Relaxed structures: Pm-3m SrHg(100) on I-4 Cu2ZnSnS4(100)

4 cells of SrHg(100) on 1 of Cu2ZnSnS4(100), with [011] along [010]; the film is strained by −3.4% and −3.6% in the plane and +3.4% along its normal. The learned potential PET-MAD placed the film on the substrate, for up to three pairs of terminations. DFT then relaxed up to 6 Å on each side of the interface, with the rest of the substrate held and the rest of the film rigid, and the same atoms of each slab alone.

The interface (18 Cu, 12 Hg, 36 S, 9 Sn, 12 Sr and 9 Zn atoms), relaxed in r2SCAN+rVV10:
96
Lattice="5.3958 0 0 0 10.7689 0 0 0 50.4" pbc="T T F"
S 1.843 4.797 7.487
S 3.369 6.274 7.591
Sn 2.123 8.341 8.701
Zn 5.387 5.524 8.877
Cu 2.264 3.329 9.077
Cu 0.347 10.395 9.467
S 1.499 1.409 10.009
S 4.068 4.079 10.162
S 4.008 9.297 10.175
S 1.252 6.74 10.385
Cu 2.706 5.37 11.48
Zn 2.773 10.751 11.473
Sn 0.036 2.68 11.565
Cu 5.345 8.118 11.627
S 4.066 6.667 12.832
S 1.294 9.521 12.842
S 1.458 4.083 12.941
S 4.011 1.289 12.958
Cu 0 0 14.237
Cu 2.698 2.692 14.237
Zn 0 5.385 14.237
Sn 2.698 8.077 14.237
S 1.393 1.3 15.508
S 3.968 4.085 15.543
S 4.125 9.469 15.63
S 1.305 6.684 15.665
Zn 2.698 0 16.935
Sn 0 2.692 16.935
Cu 2.698 5.385 16.935
Cu 0 8.077 16.935
S 4.091 6.684 18.206
S 1.27 9.469 18.24
S 1.428 4.085 18.328
S 4.003 1.3 18.363
Cu 0 0 19.633
Cu 2.698 2.692 19.633
Zn 0 5.385 19.633
Sn 2.698 8.077 19.633
S 1.393 1.3 20.904
S 3.968 4.085 20.938
S 4.125 9.469 21.026
S 1.305 6.684 21.061
Zn 2.698 0 22.331
Sn 0 2.692 22.331
Cu 2.698 5.385 22.331
Cu 0 8.077 22.331
S 4.091 6.684 23.601
S 1.27 9.469 23.636
S 1.428 4.085 23.724
S 4.003 1.3 23.758
Cu 0 0 25.029
Cu 2.698 2.692 25.029
Zn 0 5.385 25.029
Sn 2.698 8.077 25.029
S 1.428 1.271 26.264
S 3.939 4.107 26.306
S 4.139 9.453 26.444
S 1.229 6.766 26.475
Cu 2.623 5.423 27.641
Sn 5.338 2.615 27.651
Zn 2.631 10.718 27.725
Cu 5.361 8.129 27.959
S 1.438 3.999 28.991
S 3.962 6.624 29.032
S 4.156 1.074 29.169
S 1.447 9.413 29.269
Cu 2.7 2.527 30.074
Zn 5.311 5.235 30.172
Sn 3.795 8.863 30.192
Cu 1.211 0.623 30.588
S 3.988 3.746 31.572
S 1.103 6.376 31.809
Sr 3.941 0.945 32.491
Sr 1.258 3.555 32.694
Sr 1.135 9.093 32.664
Sr 3.796 6.364 32.851
Hg 3.838 9.095 34.748
Hg 1.201 0.926 34.762
Hg 3.897 3.653 34.926
Hg 1.13 6.288 34.947
Sr 3.88 0.937 36.753
Sr 1.183 3.615 36.817
Sr 3.847 6.362 36.835
Sr 1.156 9.034 36.777
Hg 1.165 0.948 38.888
Hg 3.863 3.64 38.888
Hg 1.165 6.332 38.888
Hg 3.863 9.024 38.888
Sr 3.859 0.939 40.889
Sr 1.161 3.631 40.889
Sr 3.859 6.324 40.889
Sr 1.161 9.016 40.889
Hg 1.159 0.937 42.885
Hg 3.857 3.63 42.885
Hg 1.159 6.322 42.885
Hg 3.857 9.014 42.885

The slab of I-4 Cu2ZnSnS4(100) alone (18 Cu, 36 S, 9 Sn and 9 Zn atoms), relaxed in r2SCAN+rVV10:
72
Lattice="5.3958 0 0 0 10.7689 0 0 0 38.4" pbc="T T F"
S 1.843 4.797 7.057
S 3.369 6.274 7.161
Sn 2.123 8.341 8.271
Zn 5.387 5.524 8.447
Cu 2.264 3.329 8.646
Cu 0.347 10.395 9.036
S 1.499 1.409 9.579
S 4.068 4.079 9.732
S 4.008 9.297 9.744
S 1.252 6.74 9.955
Cu 2.706 5.37 11.05
Zn 2.773 10.751 11.043
Sn 0.036 2.68 11.134
Cu 5.345 8.118 11.197
S 4.066 6.667 12.402
S 1.294 9.521 12.412
S 4.011 1.289 12.527
S 1.458 4.083 12.51
Cu 0 0 13.807
Cu 2.698 2.692 13.807
Zn 0 5.385 13.807
Sn 2.698 8.077 13.807
S 1.393 1.3 15.077
S 3.968 4.085 15.112
S 1.305 6.684 15.235
S 4.125 9.469 15.2
Zn 2.698 0 16.505
Sn 0 2.692 16.505
Cu 2.698 5.385 16.505
Cu 0 8.077 16.505
S 4.091 6.684 17.775
S 1.27 9.469 17.81
S 4.003 1.3 17.932
S 1.428 4.085 17.898
Cu 0 0 19.203
Cu 2.698 2.692 19.203
Zn 0 5.385 19.203
Sn 2.698 8.077 19.203
S 1.393 1.3 20.473
S 3.968 4.085 20.508
S 1.305 6.684 20.63
S 4.125 9.469 20.596
Zn 2.698 0 21.901
Sn 0 2.692 21.901
Cu 2.698 5.385 21.901
Cu 0 8.077 21.901
S 4.091 6.684 23.171
S 1.27 9.469 23.206
S 4.003 1.3 23.328
S 1.428 4.085 23.294
Cu 0 0 24.599
Cu 2.698 2.692 24.599
Zn 0 5.385 24.599
Sn 2.698 8.077 24.599
S 1.386 1.286 25.871
S 3.929 4.102 25.9
S 1.313 6.685 26.016
S 4.112 9.505 25.999
Sn 5.358 2.687 27.249
Cu 0.024 8.129 27.274
Zn 2.607 10.718 27.341
Cu 2.689 5.425 27.357
S 4.151 6.735 28.518
S 1.335 4.078 28.646
S 1.44 9.254 28.681
S 3.869 1.417 28.793
Cu 5.287 10.624 29.166
Cu 3.102 3.287 29.764
Zn 5.394 5.461 29.989
Sn 3.262 8.278 30.279
S 1.933 6.17 31.297
S 3.507 4.713 31.356

The strained slab of Pm-3m SrHg(100) alone (12 Hg and 12 Sr atoms), relaxed in r2SCAN+rVV10:
24
Lattice="5.3958 0 0 0 10.7689 0 0 0 24" pbc="T T F"
Sr 3.858 0.942 7.026
Sr 1.16 3.634 7.026
Sr 3.858 6.327 7.025
Sr 1.16 9.019 7.027
Hg 1.16 0.943 8.919
Hg 3.858 3.635 8.918
Hg 1.16 6.327 8.918
Hg 3.858 9.019 8.919
Sr 3.858 0.943 10.955
Sr 1.16 3.635 10.956
Sr 3.858 6.327 10.955
Sr 1.16 9.02 10.956
Hg 1.159 0.943 13.032
Hg 3.857 3.636 13.032
Hg 1.159 6.328 13.032
Hg 3.857 9.02 13.032
Sr 3.853 0.935 15.034
Sr 1.155 3.627 15.034
Sr 3.853 6.319 15.034
Sr 1.155 9.011 15.034
Hg 1.154 0.933 17.029
Hg 3.852 3.625 17.029
Hg 1.154 6.317 17.029
Hg 3.852 9.01 17.029

The interface (18 Cu, 12 Hg, 36 S, 9 Sn, 12 Sr and 9 Zn atoms), relaxed in r2SCAN+rVV10:
96
Lattice="5.3958 0 0 0 10.7689 0 0 0 50.4" pbc="T T F"
S 1.429 9.623 7.108
S 3.938 6.584 7.172
Sn 2.661 8.156 8.421
Cu 0.255 10.191 8.814
Zn 5.148 5.97 8.872
Cu 2.686 2.675 9.639
S 1.24 1.166 9.965
S 4.138 4.163 10.017
S 1.423 6.748 10.115
S 4.058 9.38 10.096
Cu 2.729 5.372 11.392
Cu 0.019 8.05 11.376
Zn 2.709 10.719 11.39
Sn 0.029 2.676 11.481
S 4.102 6.687 12.692
S 1.262 9.462 12.73
S 1.463 4.11 12.826
S 3.975 1.28 12.855
Cu 0 0 14.118
Cu 2.698 2.692 14.118
Zn 0 5.385 14.118
Sn 2.698 8.077 14.118
S 1.393 1.3 15.389
S 3.968 4.085 15.423
S 1.305 6.684 15.546
S 4.125 9.469 15.511
Zn 2.698 0 16.816
Sn 0 2.692 16.816
Cu 2.698 5.385 16.816
Cu 0 8.077 16.816
S 4.091 6.684 18.087
S 1.27 9.469 18.121
S 4.003 1.3 18.244
S 1.428 4.085 18.209
Cu 0 0 19.514
Cu 2.698 2.692 19.514
Zn 0 5.385 19.514
Sn 2.698 8.077 19.514
S 1.393 1.3 20.785
S 3.968 4.085 20.819
S 1.305 6.684 20.942
S 4.125 9.469 20.907
Zn 2.698 0 22.212
Sn 0 2.692 22.212
Cu 2.698 5.385 22.212
Cu 0 8.077 22.212
S 4.091 6.684 23.482
S 1.27 9.469 23.517
S 4.003 1.3 23.64
S 1.428 4.085 23.605
Cu 0 0 24.91
Cu 2.698 2.692 24.91
Zn 0 5.385 24.91
Sn 2.698 8.077 24.91
S 1.376 1.339 26.159
S 3.933 4.097 26.232
S 1.355 6.615 26.32
S 4.113 9.495 26.306
Cu 0.042 8.021 27.478
Zn 2.645 0.066 27.596
Sn 0.036 2.765 27.612
Cu 2.649 5.318 27.741
S 4.137 6.674 28.797
S 1.272 9.426 28.796
S 4.008 1.404 29.121
S 1.321 4.121 29.212
Sn 3.355 8.691 29.964
Cu 5.156 10.465 30.129
Cu 3.092 3.22 30.253
Zn 4.656 5.118 30.429
Sr 0.284 2.516 31.805
S 2.757 7.644 32.216
S 0.262 10.538 32.344
Sr 2.896 4.902 33.145
Sr 0.095 7.701 33.092
Sr 2.947 10.524 33.208
Hg 0.205 4.889 35.031
Hg 2.706 2.34 35.172
Hg 2.794 7.705 35.358
Hg 0.213 10.258 35.397
Sr 0.096 2.297 37.092
Sr 2.835 4.963 37.208
Sr 0.117 7.595 37.204
Sr 2.854 10.373 37.282
Hg 2.83 2.277 39.325
Hg 0.132 4.969 39.325
Hg 2.83 7.661 39.325
Hg 0.132 10.353 39.325
Sr 0.128 2.268 41.327
Sr 2.825 4.96 41.327
Sr 0.128 7.653 41.327
Sr 2.825 10.345 41.327
Hg 2.824 2.266 43.322
Hg 0.126 4.959 43.322
Hg 2.824 7.651 43.322
Hg 0.126 10.343 43.322

The slab of I-4 Cu2ZnSnS4(100) alone (18 Cu, 36 S, 9 Sn and 9 Zn atoms), relaxed in r2SCAN+rVV10:
72
Lattice="5.3958 0 0 0 10.7689 0 0 0 38.4" pbc="T T F"
S 1.429 9.623 6.792
S 3.938 6.584 6.856
Sn 2.661 8.156 8.105
Cu 0.255 10.191 8.498
Zn 5.148 5.97 8.556
Cu 2.686 2.675 9.324
S 1.24 1.166 9.65
S 4.138 4.163 9.702
S 1.423 6.748 9.8
S 4.058 9.38 9.78
Cu 2.729 5.372 11.077
Cu 0.019 8.05 11.061
Zn 2.709 10.719 11.074
Sn 0.029 2.676 11.165
S 4.102 6.687 12.377
S 1.262 9.462 12.415
S 3.975 1.28 12.539
S 1.463 4.11 12.511
Cu 0 0 13.803
Cu 2.698 2.692 13.803
Zn 0 5.385 13.803
Sn 2.698 8.077 13.803
S 1.393 1.3 15.073
S 3.968 4.085 15.108
S 1.305 6.684 15.23
S 4.125 9.469 15.196
Zn 2.698 0 16.501
Sn 0 2.692 16.501
Cu 2.698 5.385 16.501
Cu 0 8.077 16.501
S 4.091 6.684 17.771
S 1.27 9.469 17.806
S 4.003 1.3 17.928
S 1.428 4.085 17.894
Cu 0 0 19.199
Cu 2.698 2.692 19.199
Zn 0 5.385 19.199
Sn 2.698 8.077 19.199
S 1.393 1.3 20.469
S 3.968 4.085 20.504
S 1.305 6.684 20.626
S 4.125 9.469 20.591
Zn 2.698 0 21.897
Sn 0 2.692 21.897
Cu 2.698 5.385 21.897
Cu 0 8.077 21.897
S 4.091 6.684 23.167
S 1.27 9.469 23.202
S 4.003 1.3 23.324
S 1.428 4.085 23.289
Cu 0 0 24.595
Cu 2.698 2.692 24.595
Zn 0 5.385 24.595
Sn 2.698 8.077 24.595
S 1.428 1.276 25.864
S 3.93 4.114 25.886
S 1.29 6.688 26.024
S 4.139 9.461 25.986
Sn 5.353 2.663 27.217
Cu 2.654 5.359 27.322
Cu 5.37 8.051 27.344
Zn 2.703 10.721 27.335
S 3.965 6.747 28.593
S 1.351 9.369 28.612
S 1.245 4.146 28.688
S 4.166 1.171 28.769
Cu 2.717 2.683 29.096
Zn 0.252 5.968 29.815
Cu 5.154 10.171 29.875
Sn 2.744 8.159 30.299
S 1.451 6.586 31.524
S 3.967 9.651 31.597

The interface (18 Cu, 12 Hg, 36 S, 9 Sn, 12 Sr and 9 Zn atoms), relaxed in r2SCAN+rVV10:
96
Lattice="5.3958 0 0 0 10.7689 0 0 0 50.4" pbc="T T F"
S 1.843 4.797 7.578
S 3.369 6.274 7.682
Sn 2.123 8.341 8.793
Zn 5.387 5.524 8.968
Cu 2.264 3.329 9.168
Cu 0.347 10.395 9.558
S 1.499 1.409 10.101
S 4.068 4.079 10.254
S 4.008 9.297 10.266
S 1.252 6.74 10.476
Cu 2.706 5.37 11.571
Zn 2.773 10.751 11.564
Sn 0.036 2.68 11.656
Cu 5.345 8.118 11.719
S 4.066 6.667 12.923
S 1.294 9.521 12.933
S 4.011 1.289 13.049
S 1.458 4.083 13.032
Cu 0 0 14.329
Cu 2.698 2.692 14.329
Zn 0 5.385 14.329
Sn 2.698 8.077 14.329
S 1.393 1.3 15.599
S 3.968 4.085 15.634
S 4.125 9.469 15.721
S 1.305 6.684 15.756
Zn 2.698 0 17.026
Sn 0 2.692 17.026
Cu 2.698 5.385 17.026
Cu 0 8.077 17.026
S 4.091 6.684 18.297
S 1.27 9.469 18.332
S 1.428 4.085 18.419
S 4.003 1.3 18.454
Cu 0 0 19.724
Cu 2.698 2.692 19.724
Zn 0 5.385 19.724
Sn 2.698 8.077 19.724
S 1.393 1.3 20.995
S 3.968 4.085 21.029
S 4.125 9.469 21.117
S 1.305 6.684 21.152
Zn 2.698 0 22.422
Sn 0 2.692 22.422
Cu 2.698 5.385 22.422
Cu 0 8.077 22.422
S 4.091 6.684 23.693
S 1.27 9.469 23.727
S 4.003 1.3 23.85
S 1.428 4.085 23.815
Cu 0 0 25.12
Cu 2.698 2.692 25.12
Zn 0 5.385 25.12
Sn 2.698 8.077 25.12
S 1.391 1.3 26.372
S 3.965 4.075 26.428
S 1.281 6.701 26.538
S 4.109 9.49 26.519
Sn 5.382 2.656 27.814
Cu 2.664 5.388 27.785
Cu 0.01 8.095 27.836
Zn 2.608 10.735 27.822
S 4.016 6.733 29.007
S 1.434 4.064 29.178
S 1.289 9.428 29.169
S 3.965 1.251 29.294
Zn 0.021 5.521 30.341
Cu 2.908 2.919 30.412
Cu 5.139 10.461 30.46
Sn 3.137 8.424 30.641
S 1.298 6.844 31.748
S 4.211 4.103 31.762
Hg 3.681 0.727 32.557
Hg 1.206 2.946 32.569
Hg 0.903 9.583 32.694
Hg 3.815 6.496 33.041
Sr 3.769 3.507 34.59
Sr 1.074 6.365 34.707
Sr 3.733 9.13 34.794
Sr 1.07 0.935 34.955
Hg 1.07 3.722 36.742
Hg 3.763 6.283 36.771
Hg 1.044 8.971 36.803
Hg 3.764 0.973 36.856
Sr 1.061 0.948 38.834
Sr 3.759 3.64 38.834
Sr 1.061 6.332 38.834
Sr 3.759 9.024 38.834
Hg 3.757 0.949 40.921
Hg 1.06 3.641 40.921
Hg 3.757 6.333 40.921
Hg 1.06 9.025 40.921
Sr 1.062 0.945 42.857
Sr 3.76 3.638 42.857
Sr 1.062 6.33 42.857
Sr 3.76 9.022 42.857

The strained slab of Pm-3m SrHg(100) alone (12 Hg and 12 Sr atoms), relaxed in r2SCAN+rVV10:
24
Lattice="5.3958 0 0 0 10.7689 0 0 0 23.04" pbc="T T F"
Hg 3.742 0.938 6.456
Hg 1.045 3.628 6.453
Hg 3.745 6.342 6.454
Hg 1.051 9.024 6.456
Sr 1.047 0.946 8.448
Sr 3.746 3.64 8.442
Sr 1.048 6.33 8.442
Sr 3.747 9.024 8.446
Hg 3.745 0.951 10.471
Hg 1.048 3.64 10.468
Hg 3.746 6.333 10.468
Hg 1.049 9.022 10.47
Sr 1.049 0.948 12.517
Sr 3.747 3.64 12.517
Sr 1.049 6.333 12.517
Sr 3.747 9.025 12.517
Hg 3.745 0.949 14.604
Hg 1.048 3.642 14.604
Hg 3.745 6.334 14.604
Hg 1.048 9.026 14.604
Sr 1.05 0.946 16.54
Sr 3.748 3.638 16.54
Sr 1.05 6.33 16.54
Sr 3.748 9.023 16.54
